Relaxed structures from a DFT study of a vacancy of Mo beside a vacancy of Te in free-standing monolayer 2H-MoTe2

They can include metastable forms and reference structures, such as a clean host or a free molecule. Learned potentials proposed many of the starting structures, and made any amorphous part.

A slab (Mo35Te71, charge +1, net moment 1 μB), relaxed in HSE06:
106
Lattice="21.0747 0 0 -10.5374 18.2512 0 0 0 20" pbc="T T F"
Te 13.954 1.924 8.134
Te 1.786 5.178 8.116
Te -3.486 8.282 8.127
Te 17.514 1.828 8.215
Te 6.984 2.041 8.215
Te 10.508 2.023 8.218
Te 3.438 2.089 8.169
Te 12.369 5.033 8.219
Te 5.289 5.081 8.207
Te 8.806 5.067 8.215
Te -1.645 5.258 8.176
Te 3.538 8.139 8.235
Te 7.052 8.108 8.201
Te 10.581 8.078 8.218
Te 14.114 8.056 8.215
Te 0.01 8.226 8.212
Te 8.79 11.12 8.218
Te 12.315 11.112 8.211
Te -5.284 11.19 8.223
Te 1.754 11.194 8.2
Te 5.277 11.152 8.206
Te -1.761 11.25 8.199
Te 10.54 14.124 8.183
Te -7.055 14.208 8.172
Te -0.041 14.228 8.205
Te 3.485 14.174 8.212
Te 7.007 14.16 8.19
Te -3.57 14.251 8.219
Te 5.208 17.15 8.184
Te 1.696 17.207 8.211
Te -5.384 17.28 8.209
Te -1.823 17.262 8.208
Te 16.023 4.958 8.319
Te 8.907 17.196 8.326
Te -9.013 17.293 8.372
Mo 6.946 0.013 10
Mo 3.433 0.099 10
Te -0.42 2.442 10
Mo 15.646 2.75 10
Mo 8.757 3.042 10
Mo 12.309 2.998 10
Mo 5.234 3.075 10
Mo 1.901 3.311 10
Mo 18.087 3.789 10
Mo 10.593 6.046 10
Mo 14.146 6.028 10
Mo 3.526 6.076 10
Mo 7.042 6.093 10
Mo 0.168 6.204 10
Mo -3.327 6.412 10
Mo -5.239 9.139 10
Mo 5.313 9.138 10
Mo 8.809 9.092 10
Mo 12.353 9.083 10
Mo -1.781 9.241 10
Mo 1.763 9.19 10
Mo 10.558 12.123 10
Mo -3.526 12.221 10
Mo -0.003 12.216 10
Mo 3.51 12.159 10
Mo 7.027 12.153 10
Mo 14.027 12.196 10
Mo 8.795 15.065 10
Mo 12.273 15.119 10
Mo -5.364 15.248 10
Mo -1.799 15.247 10
Mo 1.721 15.195 10
Mo 5.247 15.167 10.001
Mo 6.976 18.035 10
Mo -0.051 18.244 10
Mo 3.457 18.206 10
Te -9.012 17.293 11.628
Te 16.023 4.958 11.681
Te 8.908 17.196 11.674
Te 17.514 1.828 11.785
Te 6.984 2.041 11.784
Te 10.508 2.023 11.782
Te 3.438 2.089 11.83
Te 12.369 5.033 11.78
Te 5.289 5.081 11.792
Te 8.806 5.067 11.785
Te -1.645 5.258 11.824
Te 3.538 8.139 11.765
Te 7.052 8.107 11.799
Te 10.581 8.078 11.782
Te 14.114 8.056 11.784
Te 0.009 8.226 11.788
Te 8.79 11.119 11.783
Te 12.315 11.112 11.789
Te -5.284 11.19 11.777
Te 1.754 11.194 11.8
Te 5.277 11.152 11.794
Te -1.761 11.25 11.801
Te 10.54 14.123 11.817
Te -7.055 14.207 11.827
Te -0.041 14.228 11.796
Te 3.484 14.174 11.789
Te 7.007 14.161 11.811
Te -3.57 14.251 11.78
Te 5.208 17.15 11.817
Te 1.695 17.207 11.79
Te -5.384 17.28 11.791
Te -1.823 17.262 11.792
Te 13.954 1.924 11.867
Te 1.787 5.178 11.884
Te -3.487 8.282 11.873

A slab (Mo35Te71, charge +1, net moment 1 μB), relaxed in HSE06:
106
Lattice="21.0747 0 0 -10.5374 18.2512 0 0 0 20" pbc="T T F"
Te 3.598 2.097 8.142
Te 10.489 14.217 8.115
Te 8.716 17.244 8.149
Te 10.538 2.041 8.23
Te 14.034 2.027 8.23
Te 17.518 2.03 8.213
Te 7.051 2.058 8.231
Te 1.794 5.019 8.219
Te 5.293 5.103 8.248
Te 8.792 5.097 8.244
Te 12.295 5.086 8.234
Te 15.811 5.074 8.221
Te -3.495 8.065 8.234
Te 7.031 8.133 8.249
Te 10.535 8.134 8.233
Te 14.047 8.127 8.221
Te -1.755 11.132 8.23
Te 1.755 11.131 8.247
Te 5.262 11.146 8.246
Te -5.275 11.158 8.21
Te 8.77 11.176 8.233
Te 12.279 11.181 8.205
Te -3.53 14.213 8.221
Te -0.001 14.189 8.23
Te 7.006 14.173 8.168
Te -7.067 14.255 8.16
Te -1.748 17.25 8.224
Te 1.765 17.241 8.235
Te -5.272 17.288 8.164
Te 5.305 17.255 8.211
Te -8.864 17.432 8.169
Te 0.087 1.749 8.272
Te -1.7 4.898 8.251
Te 0.011 8.04 8.262
Te 3.52 8.099 8.258
Te 3.52 14.196 8.253
Mo 3.523 0.131 9.941
Mo 1.842 2.966 9.937
Mo 8.749 15.238 9.879
Mo 12.183 15.31 9.888
Mo 7.014 0.013 9.998
Mo 10.544 0.014 10.02
Mo 17.596 0.072 9.997
Mo 19.287 2.794 10.024
Mo 5.283 3.066 10.021
Mo 8.795 3.064 10.026
Mo 12.289 3.052 10.02
Mo 15.781 3.052 10.015
Mo 0.029 5.963 10.032
Mo 17.603 6.009 10.01
Mo 3.516 6.061 10.043
Mo 7.043 6.11 10.041
Mo 10.549 6.109 10.027
Mo 14.057 6.1 10.013
Mo -5.266 9.122 10.004
Mo -1.755 9.092 10.018
Mo 1.76 9.098 10.038
Mo 5.276 9.128 10.045
Mo 8.789 9.155 10.029
Mo 12.291 9.161 10.008
Mo -7.046 12.219 9.973
Mo -3.527 12.17 9.997
Mo -0.006 12.159 10.021
Mo 3.515 12.158 10.033
Mo 7.017 12.2 10.024
Mo 10.53 12.241 9.983
Mo -1.763 15.221 10.006
Mo 1.751 15.217 10.021
Mo 5.328 15.239 10.005
Mo -5.329 15.274 9.964
Mo 3.544 18.241 10.018
Te 19.981 0.528 11.587
Te -9.014 17.461 11.564
Te -7.13 14.301 11.716
Te 10.486 14.339 11.726
Te 3.516 2.05 11.816
Te 7.038 2.032 11.8
Te 10.54 2.036 11.815
Te 14.028 2.022 11.804
Te -1.715 4.879 11.782
Te 1.758 4.95 11.8
Te 5.291 5.081 11.826
Te 8.801 5.089 11.822
Te 12.306 5.087 11.807
Te 15.812 5.086 11.801
Te -0.005 8.039 11.798
Te -3.506 8.066 11.788
Te 3.512 8.095 11.829
Te 7.043 8.138 11.832
Te 10.553 8.146 11.812
Te 14.05 8.139 11.796
Te -1.776 11.142 11.793
Te 1.746 11.143 11.816
Te -5.296 11.18 11.772
Te 5.276 11.171 11.824
Te 8.8 11.206 11.795
Te 12.286 11.218 11.773
Te -3.568 14.226 11.757
Te -0.015 14.197 11.802
Te 3.539 14.215 11.789
Te 7.076 14.272 11.781
Te -1.769 17.245 11.793
Te 1.772 17.241 11.806
Te -5.329 17.282 11.767
Te 5.356 17.253 11.802
Te 17.449 2.054 11.885

A slab (Mo35Te71, charge -1, net moment 1 μB), relaxed in HSE06:
106
Lattice="21.0747 0 0 -10.5374 18.2512 0 0 0 20" pbc="T T F"
Te 13.962 1.918 8.137
Te 1.8 5.221 8.096
Te -3.475 8.274 8.13
Te 17.529 1.815 8.222
Te 6.986 2.031 8.204
Te 10.511 2.019 8.222
Te 3.406 2.087 8.231
Te 12.38 5.029 8.223
Te 5.272 5.079 8.238
Te 8.805 5.059 8.219
Te -1.607 5.251 8.211
Te 7.047 8.103 8.204
Te 10.582 8.073 8.225
Te 14.124 8.052 8.22
Te 3.537 8.174 8.226
Te 0.023 8.255 8.207
Te 8.783 11.112 8.22
Te 12.321 11.109 8.219
Te -5.274 11.187 8.221
Te 1.757 11.218 8.195
Te 5.274 11.159 8.209
Te -1.757 11.252 8.203
Te 10.534 14.1 8.183
Te -7.058 14.212 8.188
Te -3.565 14.247 8.219
Te -0.037 14.232 8.205
Te 3.488 14.181 8.21
Te 7.012 14.159 8.191
Te 5.223 17.144 8.18
Te 1.704 17.206 8.211
Te -5.376 17.271 8.201
Te -1.82 17.259 8.215
Te 16.039 4.947 8.32
Te 8.967 17.195 8.341
Te -9.032 17.288 8.356
Mo 3.431 0.02 10
Mo 6.951 0.015 10
Te -0.432 2.394 9.999
Mo 15.653 2.744 10
Mo 5.26 3.035 10
Mo 8.753 3.028 10
Mo 12.314 2.993 10
Mo 1.841 3.407 10
Mo 18.102 3.776 10
Mo 10.598 6.035 10
Mo 14.161 6.02 10
Mo 3.502 6.139 10
Mo 7.052 6.094 10
Mo 0.199 6.255 10
Mo -3.33 6.406 10
Mo -5.227 9.139 10
Mo 5.311 9.146 10
Mo 8.803 9.084 10
Mo 12.359 9.072 10
Mo -1.775 9.247 10
Mo 1.774 9.233 10
Mo 7.017 12.15 10
Mo 10.549 12.103 10
Mo -7.026 12.189 10
Mo -3.521 12.22 10
Mo 0.003 12.224 10
Mo 3.507 12.172 10
Mo 8.792 15.057 9.999
Mo 12.242 15.097 10
Mo -1.795 15.24 10
Mo 1.725 15.196 10
Mo 5.245 15.161 10
Mo -5.338 15.253 10
Mo 6.987 18.014 9.999
Mo -0.042 18.239 10
Mo 3.463 18.2 10
Te -9.032 17.288 11.644
Te 16.039 4.946 11.68
Te 8.968 17.196 11.657
Te 17.53 1.815 11.777
Te 6.986 2.03 11.797
Te 10.511 2.018 11.778
Te 3.405 2.087 11.769
Te 12.38 5.029 11.777
Te 5.272 5.079 11.763
Te 8.805 5.059 11.781
Te -1.608 5.251 11.789
Te 7.047 8.103 11.797
Te 10.582 8.073 11.776
Te 14.124 8.052 11.78
Te 3.537 8.174 11.774
Te 0.023 8.255 11.793
Te 8.783 11.112 11.78
Te 12.321 11.109 11.78
Te -5.274 11.187 11.779
Te 1.757 11.218 11.805
Te 5.274 11.159 11.792
Te -1.757 11.252 11.797
Te 10.534 14.1 11.817
Te -7.058 14.212 11.811
Te -3.565 14.247 11.782
Te -0.037 14.232 11.795
Te 3.489 14.181 11.79
Te 7.012 14.16 11.808
Te 5.223 17.144 11.819
Te 1.704 17.206 11.789
Te -5.376 17.271 11.799
Te -1.82 17.259 11.785
Te 13.963 1.917 11.862
Te 1.8 5.22 11.904
Te -3.475 8.274 11.87

A slab (Mo35Te71, charge -2), relaxed in HSE06:
106
Lattice="21.0747 0 0 -10.5374 18.2512 0 0 0 20" pbc="T T F"
Te -1.687 5.127 8.122
Te 1.689 5.127 8.121
Te 6.963 2.034 8.228
Te 10.538 2.039 8.216
Te 14.114 2.033 8.228
Te 5.218 5.056 8.209
Te 8.761 5.066 8.229
Te 12.315 5.066 8.228
Te 15.859 5.055 8.209
Te -3.503 8.109 8.227
Te 3.503 8.109 8.227
Te 7.015 8.107 8.218
Te 10.538 8.105 8.208
Te 14.061 8.107 8.219
Te 0 8.172 8.201
Te -5.253 11.148 8.197
Te 5.253 11.148 8.197
Te -1.755 11.173 8.213
Te 1.754 11.172 8.212
Te 8.775 11.156 8.229
Te 12.301 11.156 8.228
Te -7.008 14.197 8.238
Te -3.499 14.194 8.216
Te 0 14.203 8.202
Te 3.499 14.194 8.216
Te 7.006 14.194 8.236
Te 10.537 14.202 8.184
Te -8.715 17.222 8.243
Te -5.214 17.223 8.152
Te -1.751 17.244 8.22
Te 1.751 17.244 8.219
Te 5.214 17.223 8.153
Te 8.709 17.216 8.239
Te 3.26 2.036 8.354
Te 17.818 2.035 8.354
Mo 10.538 0.015 10
Te 0.003 1.145 10
Mo 8.762 3.032 10
Mo 12.314 3.032 10
Mo 5.199 3.072 10
Mo 15.879 3.07 10
Mo -1.368 3.343 10
Mo 1.37 3.343 10
Mo -3.459 6.065 10
Mo 3.46 6.066 10
Mo 6.978 6.08 10
Mo 10.538 6.088 10
Mo 14.097 6.078 10
Mo 0.001 6.158 10
Mo -5.261 9.136 10
Mo 5.262 9.136 10
Mo 8.786 9.109 10
Mo 12.29 9.109 10
Mo -1.746 9.152 10
Mo 1.747 9.152 10
Mo -6.981 12.14 10
Mo 6.98 12.139 10
Mo -3.513 12.162 10
Mo 0 12.188 10
Mo 3.512 12.162 10
Mo 10.539 12.192 10
Mo -5.222 15.243 10
Mo -1.739 15.204 10
Mo 1.739 15.204 10
Mo 5.222 15.242 10
Mo 8.81 15.157 10
Mo 12.261 15.161 10
Mo -6.917 18.113 10
Mo 6.918 18.113 10
Mo -3.52 18.239 10
Mo 3.519 18.238 10
Te 3.26 2.036 11.646
Te 17.818 2.035 11.646
Te 6.963 2.034 11.772
Te 10.538 2.039 11.784
Te 14.114 2.033 11.772
Te 5.218 5.056 11.791
Te 8.761 5.066 11.771
Te 12.315 5.066 11.772
Te 15.859 5.055 11.791
Te -3.503 8.109 11.773
Te 3.503 8.109 11.773
Te 7.015 8.107 11.782
Te 10.538 8.105 11.792
Te 14.061 8.107 11.782
Te 0 8.172 11.799
Te -5.253 11.148 11.803
Te 5.253 11.148 11.803
Te -1.755 11.173 11.788
Te 1.754 11.172 11.788
Te 8.775 11.156 11.771
Te 12.301 11.156 11.772
Te -7.008 14.197 11.762
Te -3.499 14.194 11.784
Te 0 14.203 11.798
Te 3.499 14.194 11.784
Te 7.006 14.194 11.764
Te 10.537 14.203 11.816
Te -8.715 17.222 11.757
Te -5.214 17.223 11.848
Te -1.751 17.244 11.78
Te 1.751 17.244 11.781
Te 5.214 17.223 11.847
Te 8.709 17.216 11.761
Te -1.687 5.127 11.878
Te 1.689 5.127 11.879

A slab (Mo35Te71, charge +2), relaxed in rev-vdW-DF2:
106
Lattice="21.2289 0 0 -10.6145 18.3848 0 0 0 20" pbc="T T F"
Te 14.046 1.942 8.098
Te 3.476 2.103 8.111
Te -1.66 5.248 8.138
Te 1.81 5.187 8.103
Te -3.509 8.316 8.099
Te 10.62 14.252 8.131
Te 17.622 1.845 8.172
Te 10.582 2.037 8.199
Te 7.044 2.059 8.184
Te 5.338 5.115 8.196
Te 8.876 5.109 8.186
Te 12.455 5.068 8.189
Te 10.661 8.141 8.197
Te 14.216 8.113 8.19
Te 3.573 8.192 8.203
Te 7.11 8.174 8.174
Te 0.009 8.251 8.195
Te 5.326 11.24 8.187
Te 8.87 11.222 8.205
Te 12.403 11.197 8.177
Te -5.324 11.261 8.207
Te -1.772 11.313 8.177
Te 1.769 11.256 8.179
Te -7.11 14.306 8.154
Te -3.594 14.346 8.19
Te -0.042 14.321 8.186
Te 3.51 14.272 8.188
Te 7.071 14.288 8.173
Te 1.701 17.329 8.182
Te 5.226 17.281 8.162
Te -5.423 17.413 8.205
Te -1.837 17.383 8.182
Te 16.128 4.991 8.306
Te 8.942 17.35 8.3
Te -9.075 17.425 8.358
Mo 7.01 0.027 10
Mo 3.426 0.141 10
Te -0.407 2.441 10
Mo 15.74 2.759 10
Mo 12.402 3.023 10
Mo 5.27 3.069 10
Mo 8.816 3.071 10
Mo 1.961 3.272 10.001
Mo 18.203 3.791 10
Mo 3.555 6.126 10
Mo 7.11 6.146 10
Mo 10.674 6.088 10
Mo 14.235 6.07 10
Mo 0.161 6.199 10
Mo -3.337 6.437 10
Mo -5.27 9.185 10
Mo 1.786 9.229 10
Mo 5.356 9.202 10
Mo 8.877 9.169 10
Mo 12.447 9.165 10
Mo -1.794 9.283 10
Mo 3.538 12.241 10
Mo -3.548 12.303 10
Mo -0.001 12.286 10
Mo 7.089 12.266 10
Mo 10.666 12.257 10
Mo 14.11 12.279 10
Mo 8.904 15.182 10
Mo 12.348 15.24 10
Mo -5.399 15.344 10
Mo 1.735 15.305 10
Mo 5.286 15.284 10
Mo -1.819 15.352 10
Mo 7.001 18.193 10
Mo 3.468 18.346 10
Mo -0.051 18.369 10
Te -9.076 17.425 11.642
Te 16.127 4.991 11.694
Te 8.942 17.35 11.7
Te 17.623 1.845 11.828
Te 10.582 2.037 11.801
Te 7.044 2.059 11.816
Te 5.338 5.115 11.804
Te 8.876 5.109 11.813
Te 12.455 5.068 11.811
Te 10.661 8.141 11.802
Te 14.216 8.113 11.81
Te 3.573 8.193 11.797
Te 7.11 8.174 11.826
Te 0.009 8.251 11.805
Te 5.326 11.24 11.813
Te 8.87 11.222 11.795
Te 12.403 11.197 11.823
Te -5.324 11.261 11.793
Te -1.772 11.313 11.823
Te 1.769 11.256 11.821
Te -7.11 14.306 11.845
Te -3.594 14.346 11.81
Te -0.042 14.321 11.814
Te 3.51 14.272 11.812
Te 7.071 14.288 11.827
Te 1.701 17.329 11.818
Te 5.226 17.281 11.838
Te -5.423 17.413 11.795
Te -1.837 17.383 11.818
Te 14.046 1.942 11.902
Te 3.476 2.103 11.89
Te -1.66 5.248 11.862
Te 1.81 5.188 11.897
Te -3.509 8.316 11.901
Te 10.62 14.252 11.869

A slab (Mo35Te71, charge +1, net moment 1 μB), relaxed in rev-vdW-DF2:
106
Lattice="21.2289 0 0 -10.6145 18.3848 0 0 0 20" pbc="T T F"
Te 14.062 1.943 8.105
Te 3.469 2.103 8.142
Te 1.799 5.2 8.088
Te -1.645 5.259 8.147
Te -3.506 8.323 8.101
Te 10.617 14.236 8.149
Te 17.65 1.841 8.182
Te 10.589 2.039 8.197
Te 7.039 2.059 8.193
Te 5.327 5.121 8.189
Te 8.872 5.107 8.191
Te 12.461 5.071 8.195
Te 10.661 8.141 8.198
Te 14.221 8.116 8.192
Te 3.565 8.195 8.209
Te 7.104 8.17 8.179
Te 0.011 8.27 8.191
Te 5.317 11.235 8.185
Te 8.859 11.208 8.198
Te 12.405 11.198 8.188
Te -5.32 11.266 8.203
Te -1.771 11.322 8.177
Te 1.768 11.268 8.179
Te -7.11 14.314 8.155
Te -3.593 14.35 8.198
Te -0.04 14.328 8.183
Te 3.512 14.277 8.19
Te 7.065 14.271 8.171
Te 1.71 17.334 8.188
Te 5.242 17.277 8.161
Te -5.416 17.405 8.187
Te -1.834 17.388 8.186
Te 16.14 4.994 8.308
Te 8.963 17.331 8.311
Te -9.068 17.429 8.363
Mo 7.001 0.014 10
Mo 3.473 0.114 10
Te -0.403 2.404 9.999
Mo 15.761 2.764 10
Mo 12.407 3.02 10
Mo 5.271 3.093 10
Mo 8.824 3.067 10
Mo 1.931 3.327 10
Mo 18.227 3.801 10
Mo 3.543 6.123 10
Mo 7.097 6.14 10
Mo 10.672 6.09 10
Mo 14.248 6.073 10
Mo 0.171 6.228 10
Mo -3.334 6.446 10
Mo -5.265 9.195 10
Mo 1.78 9.245 10
Mo 5.35 9.204 10
Mo 8.875 9.162 10
Mo 12.448 9.155 10
Mo -1.791 9.294 10
Mo 3.537 12.245 10
Mo 7.08 12.247 10
Mo 10.64 12.229 10
Mo -3.548 12.302 10
Mo -0.001 12.298 10
Mo 14.131 12.285 10
Mo 8.873 15.174 10
Mo 12.349 15.223 10
Mo 1.736 15.305 10
Mo 5.289 15.281 10
Mo -5.399 15.36 10
Mo -1.809 15.355 10
Mo 7.014 18.182 10
Mo 3.486 18.344 10
Mo -0.047 18.377 10
Te -9.069 17.429 11.637
Te 16.14 4.994 11.693
Te 8.964 17.331 11.69
Te 17.65 1.842 11.818
Te 10.589 2.039 11.804
Te 7.039 2.059 11.807
Te 5.327 5.121 11.811
Te 8.872 5.107 11.809
Te 12.461 5.071 11.805
Te 10.661 8.141 11.802
Te 14.221 8.116 11.808
Te 3.565 8.195 11.791
Te 7.104 8.17 11.821
Te 0.011 8.27 11.809
Te 5.317 11.235 11.815
Te 8.859 11.208 11.802
Te 12.405 11.198 11.812
Te -5.32 11.266 11.797
Te -1.771 11.322 11.823
Te 1.768 11.268 11.821
Te -7.11 14.314 11.845
Te -3.593 14.35 11.802
Te -0.04 14.328 11.818
Te 3.512 14.277 11.811
Te 7.065 14.271 11.83
Te 1.71 17.334 11.812
Te 5.242 17.277 11.84
Te -5.417 17.406 11.813
Te -1.834 17.388 11.814
Te 14.062 1.943 11.895
Te 3.469 2.103 11.858
Te 1.799 5.2 11.912
Te -1.645 5.259 11.853
Te -3.506 8.323 11.899
Te 10.617 14.236 11.852

A slab (Mo35Te71), relaxed in rev-vdW-DF2:
106
Lattice="21.2289 0 0 -10.6145 18.3848 0 0 0 20" pbc="T T F"
Te -1.718 5.172 8.115
Te 1.706 5.218 8.062
Te -7.063 14.279 8.144
Te -8.781 17.27 8.132
Te -5.258 17.344 8.086
Te 7.02 2.05 8.178
Te 3.298 2.091 8.242
Te 10.624 2.055 8.188
Te 14.24 2.051 8.222
Te 5.259 5.115 8.164
Te 8.829 5.095 8.195
Te 12.41 5.09 8.207
Te 15.98 5.085 8.214
Te 10.61 8.144 8.186
Te 14.165 8.144 8.186
Te -3.53 8.174 8.202
Te -0.002 8.244 8.184
Te 3.536 8.199 8.193
Te 7.065 8.161 8.189
Te -5.295 11.223 8.166
Te 5.303 11.237 8.197
Te 8.828 11.207 8.209
Te 12.382 11.199 8.184
Te -1.762 11.265 8.182
Te 1.775 11.273 8.191
Te 10.598 14.236 8.162
Te -3.526 14.304 8.176
Te 0.011 14.327 8.182
Te 3.552 14.32 8.22
Te 7.048 14.267 8.217
Te -1.769 17.388 8.19
Te 1.796 17.39 8.211
Te 5.366 17.362 8.192
Te 17.952 2.043 8.395
Te 8.963 17.305 8.388
Mo -7.044 18.266 9.887
Mo 10.614 0.026 9.999
Te 0 1.265 10.002
Mo 8.82 3.045 9.99
Mo 12.409 3.044 10.009
Mo 5.232 3.088 9.956
Mo 15.997 3.088 10.044
Mo -1.431 3.412 10.049
Mo 1.432 3.412 9.952
Mo -3.478 6.131 10.02
Mo 3.478 6.131 9.98
Mo 7.033 6.117 9.99
Mo 10.614 6.112 9.999
Mo 14.196 6.117 10.009
Mo 0 6.195 10
Mo -5.309 9.197 9.993
Mo -1.768 9.233 10
Mo 1.768 9.232 9.999
Mo 5.308 9.197 10.006
Mo 8.842 9.157 10.005
Mo 12.387 9.157 9.994
Mo -7.059 12.234 9.973
Mo 7.059 12.234 10.027
Mo 10.614 12.226 10
Mo -3.543 12.261 9.985
Mo 0 12.29 10
Mo 3.544 12.261 10.014
Mo 8.856 15.195 10.015
Mo 12.373 15.194 9.987
Mo -5.314 15.346 9.959
Mo -1.764 15.336 9.988
Mo 1.765 15.336 10.011
Mo 5.314 15.346 10.041
Mo -3.591 18.381 9.98
Mo 3.591 18.381 10.019
Mo 7.044 18.265 10.115
Te 3.277 2.043 11.605
Te -8.959 17.303 11.616
Te 14.209 2.05 11.821
Te 6.989 2.051 11.777
Te 10.605 2.055 11.811
Te 17.93 2.091 11.758
Te 5.249 5.085 11.786
Te 8.818 5.09 11.792
Te 12.4 5.095 11.804
Te 15.97 5.115 11.835
Te 7.064 8.144 11.813
Te 10.619 8.144 11.813
Te -3.536 8.199 11.806
Te 0.002 8.244 11.816
Te 3.53 8.174 11.797
Te 14.164 8.161 11.81
Te -5.303 11.237 11.802
Te 5.295 11.222 11.834
Te 8.847 11.199 11.816
Te 12.401 11.207 11.79
Te -1.775 11.273 11.808
Te 1.762 11.265 11.817
Te 10.631 14.236 11.839
Te -7.047 14.266 11.784
Te -3.551 14.319 11.779
Te -0.011 14.327 11.817
Te 3.526 14.304 11.824
Te -5.365 17.362 11.808
Te -1.796 17.39 11.788
Te 1.768 17.388 11.809
Te -1.706 5.218 11.938
Te 1.718 5.172 11.885
Te 7.062 14.279 11.856
Te 5.257 17.344 11.914
Te 8.779 17.269 11.872

A slab (Mo35Te71, charge -1, net moment 1 μB), relaxed in rev-vdW-DF2:
106
Lattice="21.2289 0 0 -10.6145 18.3848 0 0 0 20" pbc="T T F"
Te -1.708 5.194 8.091
Te 1.708 5.194 8.09
Te -5.289 17.352 8.132
Te 5.289 17.351 8.132
Te 7.004 2.049 8.203
Te 14.225 2.048 8.203
Te 10.614 2.053 8.192
Te 5.252 5.098 8.19
Te 8.823 5.094 8.204
Te 12.406 5.094 8.204
Te 15.977 5.097 8.189
Te 10.614 8.149 8.187
Te -3.532 8.184 8.199
Te 0 8.246 8.181
Te 3.532 8.185 8.2
Te 7.063 8.157 8.192
Te 14.166 8.156 8.192
Te -5.295 11.231 8.177
Te 5.296 11.231 8.177
Te 8.837 11.213 8.203
Te 12.393 11.212 8.202
Te -1.768 11.266 8.189
Te 1.768 11.266 8.188
Te 10.616 14.249 8.154
Te -7.057 14.283 8.201
Te -3.533 14.307 8.196
Te 0 14.32 8.181
Te 3.533 14.306 8.195
Te 7.058 14.284 8.201
Te -1.777 17.381 8.201
Te 1.777 17.381 8.201
Te 3.279 2.063 8.327
Te 17.951 2.062 8.328
Te -8.841 17.309 8.253
Te 8.84 17.308 8.253
Mo 10.615 0.019 10
Te 0.001 1.239 9.999
Mo 8.82 3.046 10
Mo 12.409 3.045 10
Mo 5.229 3.088 10
Mo 16 3.088 10
Mo -1.408 3.412 10
Mo 1.409 3.412 10
Mo -3.481 6.131 10
Mo 3.48 6.132 10
Mo 7.031 6.118 10
Mo 10.614 6.117 10
Mo 14.198 6.117 10
Mo 0 6.208 10
Mo -5.303 9.202 10
Mo -1.765 9.231 10
Mo 1.764 9.231 10
Mo 5.304 9.203 10
Mo 8.844 9.161 10
Mo 12.385 9.161 10
Mo -7.044 12.228 10
Mo 7.044 12.229 10
Mo 10.616 12.243 10
Mo -3.542 12.258 10
Mo 0 12.287 10
Mo 3.542 12.258 10
Mo 8.882 15.217 10
Mo 12.35 15.219 10
Mo -1.76 15.327 10
Mo 1.76 15.326 10
Mo -5.287 15.353 10
Mo 5.287 15.352 10
Mo -7.015 18.253 10
Mo 7.015 18.252 10
Mo -3.576 18.376 10
Mo 3.577 18.376 10
Te 3.278 2.063 11.672
Te 17.951 2.062 11.673
Te -8.841 17.309 11.747
Te 8.841 17.309 11.746
Te 7.004 2.049 11.797
Te 14.225 2.049 11.797
Te 10.614 2.053 11.809
Te 5.252 5.098 11.811
Te 8.823 5.094 11.796
Te 12.406 5.094 11.796
Te 15.977 5.097 11.811
Te 10.614 8.149 11.814
Te -3.532 8.184 11.801
Te 0 8.246 11.819
Te 3.532 8.185 11.801
Te 7.063 8.157 11.808
Te 14.166 8.156 11.808
Te -5.295 11.23 11.823
Te 5.295 11.231 11.823
Te 8.837 11.213 11.798
Te 12.393 11.212 11.799
Te -1.768 11.266 11.812
Te 1.768 11.266 11.812
Te 10.616 14.249 11.847
Te -7.057 14.284 11.8
Te -3.533 14.307 11.805
Te 0 14.32 11.819
Te 3.533 14.306 11.805
Te 7.058 14.284 11.8
Te -1.777 17.381 11.8
Te 1.777 17.381 11.8
Te -1.708 5.194 11.91
Te 1.708 5.194 11.91
Te -5.289 17.352 11.868
Te 5.29 17.351 11.868
